Relaxed surfaces of Sc3NiSi3 (C2/m)

Miller indices refer to the conventional cell with roughly a = 9.8 Å, b = 4.0 Å, c = 13.1 Å, beta = 114.0°. A slab's termination, or an adsorbate's site, needn't be the most stable one. Unless it was free, the lattice is the bulk crystal's, which may come from another functional.

A (20-1) slab (6 Ni, 18 Sc and 18 Si atoms), relaxed in r2SCAN:
42
Lattice="3.9749 0 0 1.9875 12.0004 0 0 0 27.8791" pbc="T T F"
Sc 3.975 0.91 7.745
Sc 3.975 4.567 7.652
Si 1.987 6.409 7.89
Sc 1.987 9.125 7.872
Si 3.975 11.041 8.195
Si 1.987 2.765 8.25
Ni 3.975 7.222 8.608
Ni 1.987 4.691 9.574
Si 1.987 0.912 9.805
Si 3.975 9.229 9.807
Sc 3.975 2.713 10.342
Si 3.975 5.503 10.356
Sc 1.987 11.116 10.412
Sc 1.987 7.5 10.631
Sc 1.987 4.665 12.336
Si 3.975 6.7 12.517
Sc 1.987 1.094 12.573
Sc 3.975 9.423 12.659
Si 1.987 11.248 13.145
Si 3.975 3.026 13.204
Ni 1.987 7.233 13.559
Ni 3.975 5.142 14.321
Si 3.975 1.127 14.734
Si 1.987 9.349 14.675
Sc 1.987 2.952 15.22
Sc 3.975 11.281 15.306
Si 1.987 5.675 15.362
Sc 3.975 7.71 15.544
Sc 3.975 4.875 17.248
Sc 3.975 1.259 17.467
Si 1.987 6.872 17.523
Sc 1.987 9.662 17.537
Si 1.987 3.146 18.072
Si 3.975 11.463 18.074
Ni 3.975 7.684 18.305
Ni 1.987 5.153 19.271
Si 3.975 9.61 19.629
Si 1.987 1.333 19.684
Sc 3.975 3.25 20.007
Si 3.975 5.966 19.99
Sc 1.987 11.465 20.134
Sc 1.987 7.808 20.227

A (001) slab (2 Ni, 6 Sc and 6 Si atoms), relaxed in r2SCAN with the first 4 atoms held:
14
Lattice="3.9749 0 0 1.9875 4.8944 0 0 0 25.1875" pbc="T T F"
Si 3.975 4.238 12.045
Sc 3.975 1.375 12.173
Sc 1.987 3.563 13.942
Si 1.987 0.818 13.979
Sc 1.987 1.742 7.552
Si 3.975 3.698 8.107
Ni 1.987 4.706 8.157
Si 3.975 1.599 9.465
Ni 1.987 0.541 9.983
Sc 1.987 3.416 10.376
Si 3.975 4.123 15.846
Sc 3.975 1.355 15.858
Sc 1.987 3.552 17.643
Si 1.987 0.624 17.756
